Relaxed structures: Pa-3 PdSb2(100) on Fm-3m CrN(100)

2 cells of PdSb2(100) on 5 of CrN(100), with [010] along [01-3]; the film is strained by +2.8% and −0.8% in the plane and −0.7% along its normal. The learned potential PET-MAD placed the film on the substrate, for up to three pairs of terminations. DFT then relaxed up to 6 Å on each side of the interface, with the rest of the substrate held and the rest of the film rigid, and the same atoms of each slab alone.

The interface (110 Cr, 110 N, 16 Pd and 32 Sb atoms), relaxed in r2SCAN+rVV10:
268
Lattice="2.9853 5.7655 0 -11.9412 5.7655 0 0 0 48" pbc="T T F"
Cr -2.985 1.839 6.797
Cr 0 1.839 6.797
N -4.478 3.28 6.797
N -1.493 3.28 6.797
N 1.493 3.28 6.797
Cr -8.956 4.721 6.797
Cr -5.971 4.721 6.797
Cr -2.985 4.721 6.797
Cr 0 4.721 6.797
N -10.449 6.163 6.797
N -7.463 6.163 6.797
N -4.478 6.163 6.797
N -1.493 6.163 6.797
N 1.493 6.163 6.797
Cr -8.956 7.604 6.797
Cr -5.971 7.604 6.797
Cr -2.985 7.604 6.797
N -7.463 9.046 6.797
N -4.478 9.046 6.797
Cr -8.956 10.487 6.797
N -2.985 1.943 8.869
N 0 1.943 8.869
Cr -4.478 3.385 8.869
Cr -1.493 3.385 8.869
Cr 1.493 3.385 8.869
N -8.956 4.826 8.869
N -5.971 4.826 8.869
N -2.985 4.826 8.869
N 0 4.826 8.869
Cr -10.449 6.267 8.869
Cr -7.463 6.267 8.869
Cr -4.478 6.267 8.869
Cr -1.493 6.267 8.869
Cr 1.493 6.267 8.869
N -8.956 7.709 8.869
N -5.971 7.709 8.869
N -2.985 7.709 8.869
Cr -7.463 9.15 8.869
Cr -4.478 9.15 8.869
N -8.956 10.591 8.869
Cr -2.985 2.048 10.941
Cr 0 2.048 10.941
N -4.478 3.489 10.941
N -1.493 3.489 10.941
N 1.493 3.489 10.941
Cr -8.956 4.93 10.941
Cr -5.971 4.93 10.941
Cr -2.985 4.93 10.941
Cr 0 4.93 10.941
N -10.449 6.372 10.941
N -7.463 6.372 10.941
N -4.478 6.372 10.941
N -1.493 6.372 10.941
N 1.493 6.372 10.941
Cr -8.956 7.813 10.941
Cr -5.971 7.813 10.941
Cr -2.985 7.813 10.941
N -7.463 9.254 10.941
N -4.478 9.254 10.941
Cr -8.956 10.696 10.941
N -2.985 2.152 13.014
N 0 2.152 13.014
Cr -4.478 3.593 13.014
Cr -1.493 3.593 13.014
Cr 1.493 3.593 13.014
N -8.956 5.035 13.014
N -5.971 5.035 13.014
N -2.985 5.035 13.014
N 0 5.035 13.014
Cr -10.449 6.476 13.014
Cr -7.463 6.476 13.014
Cr -4.478 6.476 13.014
Cr -1.493 6.476 13.014
Cr 1.493 6.476 13.014
N -8.956 7.918 13.014
N -5.971 7.918 13.014
N -2.985 7.918 13.014
Cr -7.463 9.359 13.014
Cr -4.478 9.359 13.014
N -8.956 10.8 13.014
N -1.493 0.815 15.086
Cr -2.985 2.256 15.086
Cr 0 2.256 15.086
N -7.463 3.698 15.086
N -4.478 3.698 15.086
N -1.493 3.698 15.086
N 1.493 3.698 15.086
Cr -8.956 5.139 15.086
Cr -5.971 5.139 15.086
Cr -2.985 5.139 15.086
Cr 0 5.139 15.086
N -10.449 6.58 15.086
N -7.463 6.58 15.086
N -4.478 6.58 15.086
N -1.493 6.58 15.086
Cr -8.956 8.022 15.086
Cr -5.971 8.022 15.086
Cr -2.985 8.022 15.086
N -7.463 9.463 15.086
Cr -8.956 10.905 15.086
Cr -1.493 0.919 17.159
N -2.985 2.361 17.159
N 0 2.361 17.159
Cr -7.463 3.802 17.159
Cr -4.478 3.802 17.159
Cr -1.493 3.802 17.159
Cr 1.493 3.802 17.159
N -8.956 5.244 17.159
N -5.971 5.244 17.159
N -2.985 5.244 17.159
N 0 5.244 17.159
Cr -10.449 6.685 17.159
Cr -7.463 6.685 17.159
Cr -4.478 6.685 17.159
Cr -1.493 6.685 17.159
N -8.956 8.126 17.159
N -5.971 8.126 17.159
N -2.985 8.126 17.159
Cr -7.463 9.568 17.159
N -8.956 11.009 17.159
N -1.493 1.024 19.231
Cr -2.985 2.465 19.231
Cr 0 2.465 19.231
N -7.463 3.906 19.231
N -4.478 3.906 19.231
N -1.493 3.906 19.231
N 1.493 3.906 19.231
Cr -8.956 5.348 19.231
Cr -5.971 5.348 19.231
Cr -2.985 5.348 19.231
Cr 0 5.348 19.231
N -10.449 6.789 19.231
N -7.463 6.789 19.231
N -4.478 6.789 19.231
N -1.493 6.789 19.231
Cr -8.956 8.231 19.231
Cr -5.971 8.231 19.231
Cr -2.985 8.231 19.231
N -7.463 9.672 19.231
Cr -8.956 11.113 19.231
Cr -1.493 1.128 21.303
N -2.985 2.57 21.303
N 0 2.57 21.303
Cr -7.463 4.011 21.303
Cr -4.478 4.011 21.303
Cr -1.493 4.011 21.303
Cr 1.493 4.011 21.303
N -8.956 5.452 21.303
N -5.971 5.452 21.303
N -2.985 5.452 21.303
N 0 5.452 21.303
Cr -10.449 6.894 21.303
Cr -7.463 6.894 21.303
Cr -4.478 6.894 21.303
Cr -1.493 6.894 21.303
N -8.956 8.335 21.303
N -5.971 8.335 21.303
N -2.985 8.335 21.303
Cr -7.463 9.776 21.303
N -8.956 11.218 21.303
N -1.491 1.231 23.352
Cr -2.986 2.663 23.379
Cr 0.001 2.664 23.366
N -7.461 4.114 23.352
N -4.478 4.116 23.351
N -1.493 4.116 23.36
N 1.488 4.111 23.357
Cr -8.957 5.546 23.379
Cr -5.97 5.547 23.365
Cr -2.985 5.548 23.366
Cr -0.002 5.55 23.368
N -10.448 6.999 23.351
N -7.463 6.998 23.36
N -4.482 6.993 23.357
N -1.492 6.992 23.358
Cr -8.955 8.431 23.366
Cr -5.973 8.432 23.368
Cr -2.986 8.431 23.38
N -7.463 9.874 23.357
Cr -8.956 11.313 23.38
N -2.986 2.78 25.445
Cr 1.493 4.231 25.449
N -8.956 5.663 25.444
Cr -4.478 7.114 25.449
N -2.985 8.542 25.44
N -8.955 11.424 25.439
Cr -1.491 1.338 25.457
N -0.002 2.771 25.475
Cr -7.462 4.221 25.457
Cr -4.478 4.207 25.462
Cr -1.501 4.22 25.457
N -5.972 5.654 25.475
N -2.987 5.654 25.479
N -0.002 5.655 25.479
Cr -10.449 7.09 25.462
Cr -7.471 7.102 25.457
Cr -1.493 7.117 25.463
N -8.958 8.536 25.479
N -5.973 8.538 25.479
Cr -7.463 9.999 25.463
N -1.49 1.437 27.46
Cr -2.98 2.887 27.529
Cr 0.009 2.883 27.457
N -7.461 4.32 27.46
N -4.484 4.33 27.473
N -1.489 4.329 27.487
N 1.483 4.304 27.468
Cr -8.95 5.77 27.529
Cr -5.962 5.765 27.457
Cr -2.992 5.763 27.462
Cr -0.013 5.768 27.482
Cr 2.967 5.76 27.529
N -10.454 7.213 27.473
N -7.46 7.212 27.487
N -4.488 7.187 27.468
N -1.497 7.195 27.48
Cr -8.963 8.646 27.462
Cr -3.003 8.643 27.529
Cr -5.983 8.651 27.482
N -7.468 10.078 27.48
Sb -2.638 2.529 30.229
Sb -8.609 5.412 30.229
Sb 2.756 5.684 30.264
Sb -3.214 8.566 30.264
Pd 0.221 5.809 31.019
Pd -5.749 8.691 31.019
Pd -4.266 4.385 31.092
Pd -10.237 7.268 31.092
Sb -0.191 3.267 31.529
Sb -6.162 6.149 31.529
Sb -2.36 6.151 31.516
Sb -8.33 9.034 31.516
Sb -3.608 3.06 33.328
Sb -9.579 5.943 33.328
Sb 1.628 5.97 33.326
Sb -4.343 8.853 33.326
Pd -1.038 2.769 34.05
Pd -7.009 5.651 34.05
Pd -2.533 7.067 34.055
Pd -8.504 9.95 34.055
Sb -4.426 5.321 34.828
Sb -0.682 5.294 34.84
Sb -10.396 8.204 34.828
Sb -6.653 8.177 34.84
Sb -2.167 2.41 36.478
Sb -8.137 5.293 36.478
Sb -2.92 8.199 36.48
Sb -8.891 11.082 36.48
Pd -4.04 4.181 37.251
Pd 0.451 5.669 37.251
Pd -10.01 7.064 37.251
Pd -5.519 8.552 37.251
Sb 0.175 3.146 38.068
Sb -2.121 5.889 38.064
Sb -5.796 6.029 38.068
Sb -8.092 8.772 38.064
Sb -4.099 3.33 39.802
Sb -10.07 6.212 39.802
Sb 1.11 6.264 39.785
Sb -4.86 9.147 39.785
Pd -1.502 3.06 40.183
Pd -7.472 5.943 40.183
Pd -3.023 7.322 40.17
Pd -8.994 10.204 40.17
Sb 0.991 2.883 41.079
Sb -1.347 5.532 41.108
Sb -4.98 5.766 41.079
Sb -7.318 8.415 41.108

The strained slab of Pa-3 PdSb2(100) alone (16 Pd and 32 Sb atoms), relaxed in r2SCAN+rVV10:
48
Lattice="2.9853 5.7655 0 -11.9412 5.7655 0 0 0 24" pbc="T T F"
Sb -2.811 2.605 6.608
Sb -8.781 5.487 6.608
Sb 2.546 5.756 6.628
Sb -3.425 8.639 6.628
Pd -4.449 4.438 7.461
Pd 0.043 5.886 7.454
Pd -10.42 7.32 7.461
Pd -5.928 8.769 7.454
Sb -0.344 3.335 7.89
Sb -6.315 6.217 7.89
Sb -2.541 6.203 7.863
Sb -8.511 9.086 7.863
Sb -3.616 3.021 9.619
Sb -9.587 5.903 9.619
Sb 1.656 6.005 9.616
Sb -4.315 8.888 9.616
Pd -1.051 2.794 10.412
Pd -7.021 5.677 10.412
Pd -2.562 7.058 10.409
Pd -8.533 9.941 10.409
Sb -4.436 5.301 11.133
Sb -0.668 5.316 11.145
Sb -10.406 8.184 11.133
Sb -6.639 8.198 11.145
Sb -2.18 2.417 12.815
Sb -8.151 5.299 12.815
Sb -2.934 8.206 12.816
Sb -8.904 11.088 12.816
Pd -4.053 4.188 13.588
Pd 0.438 5.676 13.587
Pd -10.024 7.071 13.588
Pd -5.532 8.559 13.587
Sb 0.161 3.153 14.404
Sb -2.134 5.896 14.4
Sb -5.809 6.036 14.404
Sb -8.105 8.779 14.4
Sb -4.112 3.336 16.138
Sb -10.083 6.219 16.138
Sb 1.097 6.271 16.121
Sb -4.873 9.153 16.121
Pd -1.515 3.067 16.519
Pd -7.486 5.95 16.519
Pd -3.037 7.328 16.507
Pd -9.007 10.211 16.507
Sb 0.977 2.889 17.416
Sb -1.36 5.539 17.444
Sb -4.993 5.772 17.416
Sb -7.331 8.421 17.444
